Relaxed structures: Ibam SiSe2(010) on F-43m AlAs(110)

2 cells of SiSe2(010) on 3 of AlAs(110), with [001] along [001]; the film is strained by +0.1% and −3.1% in the plane and +2.3% along its normal. The learned potential PET-MAD placed the film on the substrate, for up to three pairs of terminations. DFT then relaxed up to 6 Å on each side of the interface, with the rest of the substrate held and the rest of the film rigid, and the same atoms of each slab alone.

The interface (27 Al, 27 As, 32 Se and 16 Si atoms), relaxed in r2SCAN+rVV10:
102
Lattice="0 5.6672 0 -12.0219 0 0 0 0 50.4" pbc="T T F"
As -10.022 4.08 6.718
As -6.015 4.08 6.718
As -2.008 4.08 6.718
Al -8.018 5.238 7.398
Al -4.011 5.238 7.398
Al -0.003 5.238 7.398
Al -10.018 2.849 8.84
Al -6.01 2.849 8.84
Al -2.003 2.849 8.84
As -8.015 1.425 8.954
As -4.008 1.425 8.954
As -0.001 1.425 8.954
As -10.017 4.222 10.917
As -6.01 4.222 10.917
As -2.003 4.222 10.917
Al -12.02 5.653 10.957
Al -8.013 5.653 10.957
Al -4.006 5.653 10.957
As -8.015 1.417 12.939
As -4.007 1.417 12.939
As 0 1.417 12.939
Al -10.018 2.834 12.939
Al -6.011 2.834 12.939
Al -2.004 2.834 12.939
Al -8.015 0 14.943
Al -4.007 0 14.943
Al 0 0 14.943
As -10.018 4.25 14.943
As -6.011 4.25 14.943
As -2.004 4.25 14.943
As -8.015 1.417 16.947
As -4.007 1.417 16.947
As 0 1.417 16.947
Al -10.018 2.834 16.947
Al -6.011 2.834 16.947
Al -2.004 2.834 16.947
Al -8.014 5.653 18.926
Al -4.004 5.657 18.934
Al -0.004 5.66 18.939
As -10.023 4.231 18.961
As -6.007 4.228 18.967
As -2.005 4.223 18.976
As -8.015 1.438 20.923
As -4.007 1.415 20.954
As -0.003 1.432 20.952
Al -6.009 2.845 21.03
Al -10.021 2.858 21.025
Al -2.007 2.85 21.049
Al -4.017 5.238 22.526
Al -8.007 5.256 22.467
Al -0.001 5.272 22.538
As -10.005 4.098 23.137
As -6.029 4.062 23.163
As -2.001 4.076 23.186
Se -6.474 0.798 26.108
Se -0.666 0.361 26.297
Se -3.972 3.618 26.447
Se -10.17 3.171 26.527
Si -5.387 2.213 27.522
Si -5.391 5.03 27.507
Si -11.526 4.595 27.641
Si -11.531 1.777 27.666
Se -6.798 3.624 28.61
Se -0.87 3.198 28.807
Se -10.318 0.347 28.945
Se -4.25 0.777 28.87
Se -7.284 0.551 31.288
Se -1.273 0.551 31.288
Se -9.844 3.363 31.291
Se -3.833 3.363 31.291
Si -8.563 1.956 32.532
Si -2.552 1.956 32.532
Si -8.564 4.791 32.511
Si -2.553 4.791 32.511
Se -9.84 0.529 33.756
Se -3.829 0.529 33.756
Se -7.287 3.386 33.756
Se -1.276 3.386 33.756
Se -6.838 0.529 36.223
Se -0.827 0.529 36.223
Se -10.29 3.385 36.221
Se -4.279 3.385 36.221
Si -11.569 1.958 37.443
Si -5.558 1.958 37.443
Si -11.569 4.79 37.465
Si -5.558 4.79 37.465
Se -10.293 0.553 38.688
Se -4.282 0.553 38.688
Se -6.835 3.363 38.689
Se -0.824 3.363 38.689
Se -7.282 0.535 41.169
Se -1.271 0.535 41.169
Se -9.839 3.368 41.169
Se -3.828 3.368 41.169
Si -8.561 1.951 42.399
Si -2.55 1.951 42.399
Si -8.561 4.785 42.4
Si -2.55 4.785 42.4
Se -9.827 0.536 43.64
Se -3.816 0.536 43.64
Se -7.294 3.369 43.639
Se -1.283 3.369 43.639

The strained slab of Ibam SiSe2(010) alone (32 Se and 16 Si atoms), relaxed in r2SCAN+rVV10:
48
Lattice="0 5.6672 0 -12.0219 0 0 0 0 30.72" pbc="T T F"
Se -6.842 0.541 6.712
Se -0.831 0.54 6.71
Se -10.318 3.373 6.708
Se -4.307 3.375 6.712
Si -11.584 1.955 7.948
Si -11.586 4.789 7.948
Si -5.574 1.956 7.951
Si -5.576 4.792 7.952
Se -10.303 0.539 9.177
Se -4.295 0.539 9.182
Se -6.852 3.372 9.183
Se -0.839 3.372 9.181
Se -7.298 0.556 11.66
Se -1.287 0.556 11.66
Se -9.858 3.368 11.662
Se -3.847 3.368 11.662
Si -8.577 1.961 12.903
Si -2.566 1.961 12.903
Si -8.578 4.796 12.882
Si -2.567 4.796 12.882
Se -9.854 0.534 14.128
Se -3.843 0.534 14.128
Se -7.301 3.391 14.127
Se -1.29 3.391 14.127
Se -6.852 0.534 16.595
Se -0.841 0.534 16.595
Se -10.303 3.389 16.592
Se -4.293 3.389 16.592
Si -11.583 1.962 17.815
Si -5.572 1.962 17.815
Si -11.583 4.794 17.836
Si -5.572 4.794 17.836
Se -10.306 0.557 19.06
Se -4.295 0.557 19.06
Se -6.849 3.368 19.06
Se -0.838 3.368 19.06
Se -7.296 0.54 21.54
Se -1.285 0.54 21.54
Se -9.853 3.373 21.54
Se -3.842 3.373 21.54
Si -8.575 1.955 22.771
Si -2.564 1.955 22.771
Si -8.575 4.79 22.771
Si -2.564 4.79 22.771
Se -9.841 0.54 24.012
Se -3.83 0.54 24.012
Se -7.308 3.374 24.01
Se -1.297 3.374 24.01
